Relaxed point defects in Cd5Se4S (P3m1)

Each is one defect in a periodic cell, named by the atoms that it adds and removes. Nearby atoms may have rearranged, and its site needn't be the most stable one. Unless it was free, the lattice is the bulk crystal's, which may come from another functional.

Bi in place of one S atom (BiCd40S7Se32, charge +1), loosely relaxed in r2SCAN+rVV10:
80
Lattice="8.5622 0 0 4.2811 7.4151 0 0 0 34.9162" pbc="T T T"
S 4.62 2.233 0.736
S 6.25 6.395 0.729
S 10.24 5.403 0.869
Bi 8.469 3.4 1.181
Cd 4.355 2.32 3.294
Cd 6.369 6.139 3.276
Cd 10.581 5.876 3.437
Cd 8.58 2.346 3.913
Se 4.175 7.213 4.226
Se 8.543 7.296 4.229
Se 6.355 3.711 4.294
Se 2.305 3.489 4.433
Cd 4.3 7.373 6.921
Cd 8.602 7.409 6.916
Cd 6.43 3.737 6.971
Cd 2.247 3.696 7.091
S 8.578 2.444 7.535
S 6.443 6.19 7.609
S 10.71 6.165 7.638
S 4.353 2.411 7.681
Cd 8.51 2.407 10.1
Cd 4.262 2.379 10.229
Cd 6.358 6.126 10.162
Cd 10.651 6.123 10.193
Se 2.107 3.644 11.001
Se 6.413 3.667 11.025
Se 12.806 7.386 11.026
Se 8.519 7.338 11.069
Cd 2.188 3.746 13.65
Cd 4.34 0.04 13.71
Cd 0.057 0.052 13.674
Cd 6.488 3.759 13.671
Se 4.321 2.513 14.533
Se 10.753 6.197 14.545
Se 8.603 2.504 14.555
Se 6.454 6.211 14.558
Cd 4.233 2.431 17.166
Cd 8.514 2.43 17.188
Cd 6.371 6.135 17.19
Cd 10.655 6.132 17.18
Se 6.387 3.677 18.069
Se 10.675 3.676 18.066
Se 8.532 7.39 18.06
Se 12.809 7.388 18.068
Cd 0.065 0.065 20.685
Cd 4.344 0.062 20.68
Cd 2.213 3.758 20.683
Cd 6.48 3.766 20.687
Se 4.329 2.51 21.597
Se 8.607 2.522 21.581
Se 6.466 6.225 21.579
Se 10.75 6.219 21.563
Cd 4.207 2.419 24.208
Cd 8.484 2.444 24.187
Cd 6.347 6.134 24.185
Cd 10.645 6.123 24.164
Se 6.365 3.687 25.113
Se 10.65 3.682 25.114
Se 8.524 7.365 25.084
Se 12.787 7.398 25.086
Cd 4.38 0.014 27.677
Cd 8.607 0.123 27.676
Cd 2.219 3.798 27.713
Cd 6.484 3.819 27.715
Se 4.338 2.485 28.55
Se 8.604 2.564 28.642
Se 6.444 6.291 28.612
Se 10.784 6.239 28.691
Cd 4.204 2.365 31.124
Cd 8.41 2.386 31.225
Cd 6.278 6.318 31.2
Cd 10.639 6.16 31.292
Se 6.286 3.791 31.974
Se 10.662 3.639 32.084
Se 8.514 7.384 32.236
Se 8.47 0.038 32.385
Cd 6.217 4.042 34.513
Cd 2.695 3.378 34.567
Cd 0.75 0.987 34.721
Cd 8.575 7.193 34.859

Bi in place of one S atom (BiCd40S7Se32, charge -1), relaxed in r2SCAN+rVV10:
80
Lattice="8.5622 0 0 4.2811 7.4151 0 0 0 34.9162" pbc="T T T"
Cd 0.045 0.06 0.009
Cd 6.488 3.73 0.006
S 4.308 2.474 0.605
S 6.46 6.205 0.617
S 10.716 6.204 0.607
S 8.594 2.495 0.738
Cd 4.223 2.398 3.155
Cd 10.621 6.142 3.158
Cd 6.404 6.152 3.168
Cd 8.508 2.426 3.343
Se 2.149 3.7 4.036
Se 6.334 3.701 4.017
Se 4.241 7.326 4.013
Se 8.533 7.388 4.132
Cd 2.364 3.836 6.719
Cd 6.385 3.789 6.712
Cd 4.303 7.39 6.708
Cd 4.295 0.011 6.823
S 4.341 2.455 7.545
S 6.414 6.202 7.517
S 10.723 6.235 7.54
Bi 8.658 2.556 7.556
Cd 6.344 6.117 10.033
Cd 4.209 2.456 10.061
Cd 10.667 6.095 10.055
Cd 8.453 2.384 10.272
Se 8.526 7.381 10.96
Se 6.318 3.71 11.119
Se 10.679 3.68 11.101
Se 4.239 7.3 11.125
Cd 4.341 0.052 13.561
Cd 0.061 0.026 13.709
Cd 2.266 3.797 13.681
Cd 6.452 3.781 13.704
Se 4.33 2.465 14.627
Se 8.62 2.524 14.56
Se 6.495 6.237 14.624
Se 10.711 6.244 14.626
Cd 4.219 2.4 17.223
Cd 8.508 2.424 17.155
Cd 6.364 6.129 17.22
Cd 10.626 6.132 17.222
Se 6.388 3.663 18.121
Se 10.66 3.67 18.13
Se 12.799 7.392 18.119
Se 8.514 7.374 18.174
Cd 0.064 0.057 20.727
Cd 2.2 3.76 20.736
Cd 6.489 3.761 20.728
Cd 4.345 0.056 20.775
Se 4.326 2.52 21.662
Se 8.604 2.508 21.657
Se 6.458 6.213 21.659
Se 10.754 6.214 21.661
Cd 4.223 2.421 24.28
Cd 8.503 2.421 24.275
Cd 6.363 6.128 24.277
Cd 10.644 6.129 24.279
Se 6.383 3.673 25.18
Se 10.662 3.673 25.18
Se 8.522 7.381 25.186
Se 12.804 7.381 25.18
Cd 0.059 0.048 27.81
Cd 4.339 0.05 27.822
Cd 2.198 3.757 27.811
Cd 6.479 3.759 27.811
Se 4.321 2.51 28.704
Se 8.601 2.505 28.7
Se 6.459 6.212 28.708
Se 10.746 6.212 28.704
Cd 8.511 2.427 31.344
Cd 4.233 2.444 31.353
Cd 6.356 6.128 31.356
Cd 10.669 6.13 31.353
Se 6.395 3.675 32.247
Se 10.665 3.676 32.235
Se 8.529 7.385 32.176
Se 12.811 7.395 32.25
Cd 4.323 0.031 34.83
Cd 2.17 3.731 34.911

Bi in place of one S atom (BiCd90S17Se72, atomic moments summing to 0.7 μB), relaxed in r2SCAN+rVV10:
180
Lattice="12.8433 0 0 6.4217 11.1226 0 0 0 34.9162" pbc="T T T"
Cd 0.023 0.029 -0.001
Cd 2.156 3.72 0.034
Cd 10.737 3.718 -0.003
S 4.318 2.472 0.668
S 8.587 2.484 0.712
S 6.434 6.189 0.697
S 10.719 6.191 0.707
S 14.999 6.215 0.667
S 8.58 9.898 0.704
S 12.864 9.901 0.717
S 17.144 9.905 0.71
S 12.857 2.482 0.767
Cd 4.359 2.45 3.195
Cd 8.606 2.479 3.246
Cd 6.424 6.18 3.228
Cd 10.711 6.17 3.24
Cd 15.001 6.256 3.194
Cd 8.563 9.892 3.237
Cd 17.149 9.915 3.243
Cd 12.872 2.481 3.318
Cd 12.855 9.894 3.253
Se 2.233 3.761 4.001
Se 4.29 0.005 4.144
Se 6.462 3.718 4.141
Se 4.308 7.442 4.141
Se 8.57 7.417 4.133
Se 12.851 7.422 4.145
Se 8.581 0.012 4.157
Se 10.718 3.726 4.206
Se 6.445 11.118 4.195
Cd 2.385 3.857 6.622
Cd 4.344 0.029 6.787
Cd 8.625 0.039 6.803
Cd 6.468 3.746 6.783
Cd 4.333 7.448 6.784
Cd 8.567 7.43 6.772
Cd 12.895 7.462 6.788
Cd 10.565 3.905 6.876
Cd 6.52 10.933 6.867
S 4.377 2.492 7.509
S 6.448 6.2 7.533
S 15.046 6.262 7.509
S 12.9 9.924 7.524
S 8.539 2.493 7.565
Bi 12.938 2.539 7.569
S 10.712 6.333 7.569
S 8.692 9.833 7.567
S 17.133 9.867 7.561
Cd 4.207 2.469 10.033
Cd 14.944 6.123 10.033
Cd 8.481 2.483 10.095
Cd 6.413 6.179 10.073
Cd 10.702 6.214 10.094
Cd 17.092 9.82 10.09
Cd 8.587 9.876 10.092
Cd 12.852 9.895 10.056
Cd 12.576 2.33 10.417
Se 14.861 3.642 10.92
Se 4.295 0.013 10.98
Se 8.571 0.009 10.986
Se 6.335 3.711 10.987
Se 17.082 7.35 10.986
Se 8.543 7.41 11.011
Se 12.858 7.427 10.98
Se 10.541 3.786 11.113
Se 6.404 10.961 11.106
Cd 4.298 0.022 13.621
Cd 8.583 0.018 13.624
Cd 6.417 3.724 13.622
Cd 14.977 3.712 13.565
Cd 4.288 7.415 13.622
Cd 8.574 7.43 13.646
Cd 12.865 7.43 13.621
Cd 6.425 11.079 13.744
Cd 10.658 3.744 13.751
Se 4.262 2.491 14.515
Se 12.835 2.474 14.514
Se 6.428 6.189 14.535
Se 14.987 6.163 14.516
Se 12.854 9.9 14.517
Se 8.521 2.466 14.576
Se 10.72 6.227 14.575
Se 8.605 9.889 14.574
Se 17.096 9.864 14.575
Cd 4.252 2.466 17.155
Cd 8.528 2.46 17.217
Cd 12.828 2.464 17.159
Cd 6.403 6.17 17.171
Cd 10.691 6.188 17.215
Cd 14.963 6.159 17.155
Cd 8.563 9.874 17.213
Cd 12.83 9.881 17.153
Cd 17.097 9.865 17.216
Se 4.286 0.004 18.082
Se 6.388 3.707 18.086
Se 10.691 3.702 18.072
Se 14.966 3.699 18.077
Se 8.539 7.405 18.099
Se 12.848 7.42 18.082
Se 17.105 7.39 18.085
Se 14.963 11.112 18.099
Se 19.252 11.119 18.072
Cd 0.01 0.014 20.713
Cd 4.305 0.016 20.722
Cd 8.566 0.009 20.738
Cd 2.152 3.721 20.718
Cd 6.425 3.727 20.725
Cd 10.714 3.72 20.713
Cd 4.294 7.419 20.725
Cd 8.569 7.426 20.739
Cd 12.863 7.437 20.722
Se 4.285 2.483 21.628
Se 8.567 2.487 21.618
Se 12.85 2.481 21.618
Se 6.427 6.188 21.643
Se 10.717 6.189 21.615
Se 14.991 6.186 21.627
Se 8.573 9.903 21.615
Se 12.848 9.895 21.646
Se 17.134 9.893 21.618
Cd 4.262 2.462 24.268
Cd 8.545 2.465 24.259
Cd 12.824 2.46 24.258
Cd 6.402 6.167 24.287
Cd 10.688 6.166 24.255
Cd 14.967 6.166 24.267
Cd 8.544 9.879 24.255
Cd 12.824 9.875 24.291
Cd 17.11 9.874 24.259
Se 6.408 3.695 25.175
Se 10.69 3.7 25.166
Se 14.968 3.698 25.171
Se 8.555 7.411 25.162
Se 12.83 7.401 25.174
Se 17.107 7.41 25.175
Se 10.684 11.118 25.174
Se 14.977 11.119 25.164
Se 19.252 11.116 25.166
Cd 0.016 0.016 27.808
Cd 4.289 0.021 27.817
Cd 8.585 0.019 27.806
Cd 2.156 3.722 27.812
Cd 6.435 3.715 27.817
Cd 10.721 3.721 27.808
Cd 4.289 7.431 27.817
Cd 8.583 7.433 27.804
Cd 12.862 7.419 27.816
Se 4.289 2.485 28.729
Se 8.577 2.483 28.718
Se 12.855 2.483 28.719
Se 6.436 6.192 28.7
Se 10.712 6.187 28.717
Se 14.996 6.185 28.729
Se 8.57 9.897 28.719
Se 12.857 9.899 28.695
Se 17.138 9.901 28.718
Cd 6.416 6.175 31.339
Cd 12.838 9.883 31.331
Cd 4.264 2.468 31.375
Cd 8.563 2.463 31.36
Cd 12.843 2.47 31.361
Cd 10.69 6.169 31.359
Cd 14.972 6.164 31.376
Cd 8.548 9.879 31.361
Cd 17.118 9.89 31.36
Se 6.423 3.707 32.242
Se 4.282 7.416 32.242
Se 12.833 7.419 32.246
Se 10.701 11.112 32.245
Se 12.84 0.004 32.268
Se 10.705 3.703 32.267
Se 14.977 3.703 32.292
Se 8.555 7.41 32.258
Se 14.976 11.118 32.259
Cd 4.306 0 34.889
Cd 8.584 0.017 34.905
Cd 6.458 3.724 34.885
Cd 4.31 7.443 34.884
Cd 8.579 7.427 34.904
Cd 12.851 7.443 34.889
